Relaxed structures: Cd on Cd2SeTe(110)

The contact is strained to fit the semiconductor's face, in one or more orientations, and the learned potential PET-MAD chose the terminations. DFT then relaxed each cell, with the semiconductor's middle held.

A periodic cell with two interfaces (Cd138Se24Te24), relaxed in r2SCAN:
186
Lattice="4.5008 6.3242 0 -13.5023 6.3242 0 1.4822 -4.7979 45.7764" pbc="T T T"
Te -2.25 1.581 0
Cd -9.002 6.213 0
Cd -4.501 6.213 0
Cd 0 6.213 0
Te -11.252 7.905 0
Te -6.751 7.905 0
Te -2.25 7.905 0
Cd -9.002 12.537 0
Cd -6.751 3.273 2.25
Cd -2.25 3.273 2.25
Cd 2.25 3.273 2.25
Se -9.002 4.744 2.25
Se -4.501 4.743 2.25
Se 0 4.744 2.25
Cd -6.751 9.598 2.25
Se -9.001 11.068 2.25
Cd 0 -0.111 4.5
Te -2.25 1.58 4.5
Cd -9.002 6.213 4.5
Cd -4.501 6.213 4.5
Cd 0 6.213 4.5
Te -11.252 7.905 4.5
Te -6.751 7.905 4.5
Te -2.25 7.905 4.5
Cd -2.265 3.256 6.749
Se -8.996 4.749 6.747
Se -4.509 4.721 6.718
Se -0.004 4.707 6.703
Cd -6.729 9.588 6.748
Se -8.997 11.042 6.711
Cd -6.77 3.259 6.754
Cd 2.258 3.253 6.752
Cd 0 -0.087 8.877
Cd -4.503 6.246 8.884
Cd -0.005 6.223 8.864
Te -2.261 1.594 9.023
Cd -8.982 6.226 8.978
Te -11.245 7.912 9.017
Te -6.743 7.94 9.024
Te -2.244 7.926 9.037
Se -4.531 4.749 11.133
Se 0.012 4.666 11.075
Se 4.506 4.741 11.114
Se -8.999 4.822 11.248
Cd 2.307 3.227 11.319
Cd -6.827 3.31 11.315
Cd -2.292 3.295 11.296
Cd -6.695 9.647 11.289
Cd -0.027 6.636 12.737
Cd -4.532 6.717 12.846
Cd 0.005 0.348 12.851
Te 2.323 1.618 13.609
Te -2.296 1.7 13.625
Te -6.845 8.02 13.568
Cd -8.974 5.982 13.741
Te -2.227 8.035 13.653
Cd -8.522 4.538 16.13
Cd -6.449 9.191 16.337
Cd 1.966 2.461 16.505
Cd -3.133 2.06 16.717
Cd -5.85 3.318 16.768
Cd -0.728 3.725 16.848
Cd 4.365 4.129 16.788
Cd -3.432 5.02 16.838
Cd 1.677 5.41 16.9
Cd -11.234 5.779 16.907
Cd -6.166 6.243 16.869
Cd -1.029 6.692 16.895
Cd -3.78 7.999 16.924
Cd -0.411 0.785 16.987
Cd -8.854 7.513 16.994
Cd -9.587 5.904 19.526
Cd -6.589 1.734 19.723
Cd -7.195 7.619 19.742
Cd -1.185 -0.821 19.783
Cd -3.889 0.459 19.841
Cd -1.5 2.145 19.797
Cd -9.311 2.992 19.758
Cd -4.192 3.416 19.816
Cd 0.914 3.816 19.798
Cd -11.992 4.229 19.819
Cd -6.906 4.668 19.822
Cd -4.493 6.365 19.813
Cd 1.21 0.873 19.874
Cd 3.601 2.549 19.886
Cd -1.79 5.096 19.855
Cd -11.226 5.831 22.684
Cd -6.137 6.27 22.683
Cd -1.039 6.685 22.706
Cd -3.731 7.951 22.717
Cd -0.442 0.778 22.759
Cd -3.137 2.044 22.768
Cd 1.966 2.463 22.836
Cd 4.369 4.147 22.81
Cd -8.536 4.577 22.827
Cd 1.659 5.416 22.797
Cd -8.837 7.521 22.79
Cd -5.837 3.314 22.859
Cd -0.735 3.724 22.865
Cd -3.437 4.997 22.888
Cd -6.433 9.211 22.853
Cd 1.22 0.893 25.608
Cd -4.507 6.377 25.637
Cd -7.201 7.648 25.636
Cd -1.19 -0.802 25.708
Cd -3.887 0.467 25.695
Cd -6.606 1.732 25.726
Cd -1.789 5.099 25.836
Cd -9.596 5.951 25.751
Cd -1.502 2.15 25.891
Cd -9.301 3.003 25.907
Cd -4.199 3.414 25.911
Cd 0.905 3.839 25.858
Cd -11.996 4.28 25.925
Cd -6.906 4.693 25.91
Cd 3.61 2.573 25.95
Cd -5.503 0.425 28.633
Cd -0.434 0.828 28.646
Cd -6.126 6.322 28.624
Cd -8.208 1.683 28.844
Cd -3.414 5.041 28.838
Cd -8.814 7.585 28.84
Cd -0.123 -2.135 28.865
Cd 2.259 -0.435 28.873
Cd 1.97 2.503 28.888
Cd -10.916 2.932 28.923
Cd -0.715 3.754 28.888
Cd -8.504 4.614 28.947
Cd -2.846 -0.857 28.96
Cd -5.809 3.354 28.955
Cd -3.12 2.09 29.105
Cd -1.136 -0.591 31.528
Cd -1.774 5.235 31.494
Cd -9.605 6.077 31.529
Cd -4.559 6.433 31.535
Cd 1.522 -2.016 31.749
Cd 0.965 3.925 31.717
Cd -6.934 4.641 31.713
Cd -4.194 3.461 31.97
Cd -3.881 0.588 32.112
Cd 3.614 2.686 32.103
Cd -9.316 3.007 32.087
Cd -1.476 2.314 32.157
Cd 1.225 1.021 32.254
Cd -7.225 7.677 32.269
Cd -6.661 1.719 32.413
Cd -0.784 -1.647 34.41
Cd -0.833 4.586 34.388
Cd -9.733 4.833 34.414
Cd -5.2 4.925 34.427
Se -3.084 -0.23 34.697
Se -7.474 6.337 34.711
Se -2.904 6.349 34.65
Se 1.451 -0.137 34.753
Te -0.822 3.014 36.737
Te -9.725 3.132 36.706
Te 3.723 3.059 36.743
Te -5.228 3.156 36.672
Cd -3.085 1.328 36.836
Cd 1.465 1.39 36.917
Cd -7.469 1.451 36.886
Cd -7.474 7.78 36.937
Cd -0.788 -1.556 38.985
Cd -0.782 4.745 38.969
Cd -9.753 4.776 38.991
Cd -5.239 4.767 38.983
Se -3.044 -0.105 39.08
Se 1.478 -0.116 39.102
Se -7.495 6.23 39.09
Se -3.001 6.252 39.066
Te -0.768 -3.217 41.276
Cd -7.519 1.415 41.276
Cd -3.019 1.415 41.276
Cd 1.482 1.415 41.276
Te -9.77 3.107 41.276
Te -5.269 3.107 41.276
Te -0.768 3.107 41.276
Cd -7.519 7.739 41.276
Cd -0.768 -1.525 43.526
Se -7.519 -0.054 43.526
Se -3.019 -0.054 43.526
Se 1.482 -0.054 43.526
Cd -9.77 4.8 43.526
Cd -5.269 4.8 43.526
Cd -0.768 4.8 43.526
Se -7.519 6.27 43.526

A periodic cell with two interfaces (Cd99Se18Te15), relaxed in r2SCAN:
132
Lattice="4.5008 6.3242 0 -9.0015 6.3242 0 -0.0975 1.05 42.3675" pbc="T T T"
Te -2.25 1.58 0
Cd -4.501 6.213 0
Cd 0 6.213 0
Te -6.751 7.905 0
Te -2.25 7.905 0
Cd -4.501 12.537 0
Cd -2.25 3.273 2.25
Cd 2.25 3.273 2.25
Se -4.501 4.744 2.25
Se 0 4.744 2.25
Cd -2.25 9.598 2.25
Se -4.501 11.068 2.25
Cd -4.501 6.213 4.5
Cd 0 6.213 4.5
Te -6.751 7.905 4.5
Te -2.25 7.905 4.5
Te 2.25 7.905 4.5
Cd -4.501 12.537 4.5
Se -4.488 4.715 6.691
Se -0.028 4.68 6.679
Se -4.504 11.01 6.672
Cd -2.269 3.217 6.791
Cd -6.767 9.569 6.774
Cd -2.236 9.576 6.769
Cd -4.451 6.26 8.842
Cd -4.499 12.526 8.841
Cd -0.079 6.145 8.886
Te 2.198 7.801 9.016
Te -6.752 7.873 9.023
Te -2.219 7.961 9.074
Se -0.11 4.582 11.022
Se -4.525 11.018 11.022
Se -4.395 4.835 11.07
Cd -6.804 9.526 11.321
Cd -2.189 9.703 11.331
Cd -2.345 3.052 11.354
Cd -3.699 6.462 13.333
Cd 1.683 7.145 13.541
Cd -4.48 12.269 13.484
Cd -0.769 5.39 13.627
Cd -6.529 7.648 13.623
Cd -1.221 8.217 13.76
Cd -0.345 2.47 13.968
Cd -4.101 9.308 14.026
Cd -6.154 4.804 14.083
Cd -3.255 3.688 14.208
Cd 2.081 4.308 14.161
Cd -0.213 6.906 16.542
Cd 0.164 4.038 16.685
Cd -8.416 7.464 16.679
Cd -3.081 8.047 16.745
Cd -3.526 10.936 16.731
Cd -2.267 2.284 16.807
Cd -5.53 6.336 16.777
Cd -5.962 9.186 16.768
Cd -0.629 9.777 16.771
Cd -2.647 5.201 16.88
Cd 2.648 5.748 16.931
Cd -0.304 2.497 19.595
Cd 1.717 7.099 19.617
Cd -6.454 7.673 19.6
Cd -1.129 8.236 19.573
Cd -6.035 4.791 19.725
Cd -3.593 6.526 19.699
Cd -3.989 9.4 19.682
Cd -4.394 12.268 19.746
Cd -3.174 3.638 19.764
Cd 2.139 4.207 19.788
Cd -0.708 5.367 19.758
Cd -2.225 2.323 22.573
Cd -2.643 5.184 22.622
Cd 2.678 5.774 22.563
Cd -5.519 6.346 22.647
Cd -8.369 7.501 22.636
Cd -3.058 8.079 22.636
Cd -5.919 9.205 22.556
Cd -0.614 9.787 22.554
Cd 0.209 4.053 22.706
Cd -0.196 6.92 22.65
Cd -3.472 10.936 22.694
Cd 2.211 4.232 25.447
Cd -3.513 6.566 25.386
Cd 1.8 7.146 25.409
Cd -3.076 3.689 25.524
Cd -5.943 4.834 25.549
Cd -4.34 12.317 25.496
Cd -0.241 2.52 25.591
Cd -1.046 8.266 25.572
Cd -3.925 9.413 25.57
Cd -0.593 5.419 25.771
Cd -6.373 7.694 25.771
Cd 2.729 5.899 28.148
Cd -3.352 11.097 28.146
Cd -2.576 5.388 28.172
Cd -0.472 9.877 28.264
Cd 0.276 4.051 28.423
Cd -5.831 9.31 28.483
Cd -2.166 2.397 28.746
Cd -5.385 6.481 28.733
Cd -0.103 7.038 28.834
Cd -2.942 8.225 28.814
Cd -8.342 7.534 29.041
Cd -2.363 4.318 31.028
Cd 2.215 4.458 30.988
Cd -2.428 10.465 30.995
Se -4.698 5.656 31.32
Se -0.102 5.81 31.314
Se -4.507 12.22 31.274
Te -2.335 2.635 33.318
Te -2.399 8.869 33.329
Te -6.823 9.025 33.254
Cd -0.053 0.992 33.512
Cd -4.678 7.21 33.465
Cd -0.082 7.287 33.525
Cd -2.358 4.304 35.591
Cd 2.169 4.294 35.582
Cd -2.364 10.594 35.57
Se -4.625 5.742 35.675
Se -0.092 5.748 35.681
Se -4.587 12.095 35.665
Te -2.348 2.63 37.867
Cd -4.598 7.263 37.867
Cd -0.098 7.263 37.867
Cd 4.403 7.263 37.867
Te -6.849 8.955 37.867
Te -2.348 8.955 37.867
Cd -2.348 4.323 40.117
Cd 2.153 4.323 40.117
Se -4.598 5.793 40.117
Se -0.098 5.793 40.117
Cd -2.348 10.648 40.117
Se -4.598 12.118 40.117

A periodic cell with two interfaces (Cd99Se18Te15), relaxed in r2SCAN:
132
Lattice="4.5008 6.3242 0 -9.0015 6.3242 0 -0.2161 -1.5732 42.5068" pbc="T T T"
Te -2.25 1.58 0
Cd -4.501 6.213 0
Cd 0 6.213 0
Te -6.751 7.905 0
Te -2.25 7.905 0
Cd -4.501 12.537 0
Cd -2.25 3.273 2.25
Cd 2.25 3.273 2.25
Se -4.501 4.744 2.25
Se 0 4.744 2.25
Cd -2.25 9.598 2.25
Se -4.501 11.068 2.25
Cd 0 -0.111 4.5
Te -2.25 1.58 4.5
Cd -4.501 6.213 4.5
Cd 0 6.213 4.5
Te -6.751 7.905 4.5
Te -2.25 7.905 4.5
Se -4.504 4.695 6.685
Se 0.018 4.697 6.684
Se -4.508 11.046 6.705
Cd -2.243 3.239 6.787
Cd 2.265 3.234 6.78
Cd -2.263 9.583 6.76
Cd 0.07 6.23 8.833
Cd -0.017 -0.099 8.896
Cd -4.549 6.206 8.86
Te -2.245 7.815 8.954
Te -2.225 1.638 9.11
Te -6.774 7.901 9.059
Se -4.515 10.979 11.026
Se -4.529 4.761 11.071
Se 0.071 4.845 11.094
Cd -2.248 9.589 11.096
Cd -2.2 3.414 11.344
Cd 2.247 3.212 11.374
Cd 0.224 6.474 13.414
Cd -7.526 7.71 13.649
Cd -5.441 5.472 13.663
Cd -1.417 0.782 13.803
Cd -3.827 11.217 13.762
Cd -1.79 8.808 13.941
Cd -3.463 2.996 14.042
Cd -4.649 8.308 14.005
Cd -0.587 3.628 14.118
Cd -2.597 5.938 14.166
Cd 2.309 4.282 14.259
Cd -0.094 1.851 16.741
Cd -5.024 3.626 16.656
Cd -7.066 5.906 16.736
Cd 0.693 4.757 16.84
Cd -1.313 7.047 16.838
Cd 1.53 7.61 16.81
Cd -6.241 8.763 16.842
Cd -3.385 9.376 16.801
Cd 3.593 5.329 16.943
Cd -4.203 6.493 16.895
Cd -2.17 4.168 16.97
Cd -0.547 3.659 19.622
Cd -3.442 3.102 19.663
Cd -5.476 5.399 19.708
Cd -1.795 8.844 19.686
Cd -1.38 0.808 19.843
Cd 2.298 4.251 19.753
Cd 0.246 6.55 19.817
Cd -7.527 7.702 19.774
Cd -4.657 8.27 19.757
Cd -3.839 11.154 19.764
Cd -2.625 5.994 19.895
Cd -5.014 3.581 22.542
Cd -2.136 4.142 22.552
Cd -2.963 1.267 22.746
Cd 0.71 4.725 22.665
Cd 3.586 5.289 22.695
Cd -7.052 5.863 22.748
Cd -6.237 8.728 22.681
Cd -3.381 9.314 22.653
Cd -0.103 1.84 22.801
Cd -1.323 7.021 22.803
Cd -4.196 6.449 22.853
Cd -3.449 3.075 25.43
Cd -0.557 3.625 25.53
Cd 1.461 1.325 25.637
Cd 2.289 4.226 25.556
Cd -1.771 8.812 25.624
Cd -3.857 11.127 25.635
Cd -1.386 0.744 25.715
Cd -5.485 5.35 25.689
Cd -2.622 5.946 25.676
Cd 0.256 6.489 25.742
Cd -4.658 8.232 25.688
Cd -2.159 4.046 28.242
Cd -6.276 8.766 28.252
Cd -3.333 9.348 28.327
Cd -2.988 1.098 28.445
Cd -0.148 1.674 28.495
Cd -1.317 6.945 28.496
Cd -4.178 6.441 28.68
Cd -4.972 3.6 28.801
Cd -7.053 5.86 28.839
Cd 0.653 4.592 28.968
Cd 3.573 5.141 29.107
Cd -2.569 7.925 31.07
Cd -6.934 7.98 31.186
Cd -2.36 1.795 31.27
Se -0.115 3.255 31.407
Se -4.751 9.56 31.355
Se -4.745 3.001 31.494
Te -6.969 6.3 33.45
Te -2.504 6.31 33.419
Te 2.086 6.346 33.474
Cd -4.728 4.601 33.599
Cd -0.199 4.709 33.637
Cd -4.713 10.917 33.631
Cd -2.461 1.693 35.741
Cd -6.975 7.986 35.716
Cd -2.465 7.968 35.703
Se -4.727 3.128 35.813
Se -0.208 3.156 35.795
Se -4.716 9.436 35.82
Cd -4.717 4.64 38.007
Cd -0.216 4.64 38.007
Te -6.967 6.331 38.007
Te -2.466 6.331 38.007
Te 2.034 6.332 38.007
Cd -4.717 10.964 38.007
Cd -2.466 1.7 40.257
Cd 2.034 1.7 40.257
Se -4.717 3.17 40.257
Se -0.216 3.17 40.257
Cd -2.466 8.024 40.257
Se -4.717 9.495 40.257

A periodic cell with two interfaces (Cd83Se18Te15), relaxed in r2SCAN:
116
Lattice="0 6.3242 0 -13.5023 0 0 -4.5322 -3.2008 37.7915" pbc="T T T"
Te -11.252 1.581 0
Te -6.751 1.581 0
Te -2.25 1.581 0
Cd -9.002 6.213 0
Cd -4.501 6.213 0
Cd 0 6.213 0
Cd -11.252 3.273 2.25
Cd -6.751 3.273 2.25
Cd -2.25 3.273 2.25
Se -13.502 4.744 2.25
Se -9.002 4.744 2.25
Se -4.501 4.744 2.25
Cd -13.502 -0.111 4.5
Cd -9.002 -0.111 4.5
Cd -4.501 -0.111 4.5
Te -11.252 1.581 4.5
Te -6.751 1.581 4.5
Te -2.25 1.581 4.5
Se -13.5 4.688 6.674
Se -9.003 4.726 6.734
Se -4.518 4.697 6.697
Cd -11.229 3.234 6.802
Cd -6.777 3.23 6.805
Cd -2.263 3.241 6.791
Cd -13.53 -0.044 8.794
Cd -4.526 -0.105 8.868
Cd -8.977 -0.191 9.011
Te -11.221 1.541 9.076
Te -6.772 1.559 9.093
Te -2.29 1.605 9.089
Se -13.512 4.699 10.928
Se -4.585 4.739 11.098
Se -8.957 4.551 11.169
Cd -11.329 3.133 11.418
Cd -2.276 3.295 11.418
Cd -6.676 3.038 11.521
Cd -13.389 -0.117 13.178
Cd -5.204 -0.071 13.257
Cd -8.262 -0.491 13.449
Cd -2.5 1.29 13.506
Cd -10.725 1.212 13.666
Cd -13.451 2.759 13.875
Cd -8.012 2.334 14.017
Cd -5.079 2.815 14.045
Cd -11.062 4.471 14.045
Cd -2.447 4.671 14.15
Cd -6.518 -0.567 15.847
Cd -3.812 0.739 16.134
Cd -9.099 4.26 16.103
Cd -11.765 -0.232 16.348
Cd -14.429 1.146 16.302
Cd -14.241 4.335 16.435
Cd -11.666 2.675 16.471
Cd -3.907 3.906 16.532
Cd -9.094 1.102 16.596
Cd -6.537 2.538 16.704
Cd -7.85 -1.201 18.564
Cd -5.082 -0.312 18.604
Cd -10.711 4.277 18.729
Cd -2.468 1.26 18.823
Cd -13.388 -0.42 18.902
Cd -13.383 2.739 18.932
Cd -2.478 4.418 19.01
Cd -10.712 1.12 19.101
Cd -5.082 2.842 19.222
Cd -7.852 1.965 19.261
Cd -6.538 -0.63 21.119
Cd -9.096 4.249 21.233
Cd -11.661 -0.501 21.34
Cd -3.881 0.673 21.289
Cd -14.227 1.168 21.412
Cd -11.771 2.924 21.495
Cd -14.429 4.308 21.511
Cd -9.1 1.078 21.71
Cd -3.799 3.829 21.691
Cd -6.515 2.574 21.961
Cd -15.963 1.484 23.671
Cd -8.013 -0.857 23.794
Cd -5.081 -0.379 23.768
Cd -11.059 1.273 23.767
Cd -13.452 -0.438 23.945
Cd -10.727 -1.979 24.141
Cd -16.006 -1.898 24.304
Cd -8.27 2.641 24.351
Cd -13.397 3.006 24.61
Cd -5.22 3.073 24.556
Cd -6.69 -0.161 26.285
Cd -11.347 -0.067 26.384
Cd -15.79 0.101 26.388
Se -8.974 1.353 26.627
Se -4.601 1.542 26.7
Se -13.525 1.508 26.869
Te -11.243 -1.656 28.723
Te -15.815 -1.593 28.709
Te -6.796 -1.642 28.707
Cd -9.002 2.934 28.782
Cd -4.549 3.021 28.928
Cd -13.553 3.084 29.003
Cd -15.792 0.043 31.005
Cd -11.256 0.037 30.994
Cd -6.804 0.031 30.991
Se -13.527 1.488 31.119
Se -9.029 1.526 31.059
Se -4.545 1.497 31.096
Te -15.784 -1.62 33.291
Te -11.283 -1.62 33.291
Te -6.783 -1.62 33.291
Cd -13.534 3.012 33.291
Cd -9.033 3.012 33.291
Cd -4.532 3.012 33.291
Cd -15.784 0.073 35.541
Cd -11.283 0.073 35.541
Cd -6.783 0.073 35.541
Se -13.534 1.543 35.541
Se -9.033 1.543 35.541
Se -4.532 1.543 35.541
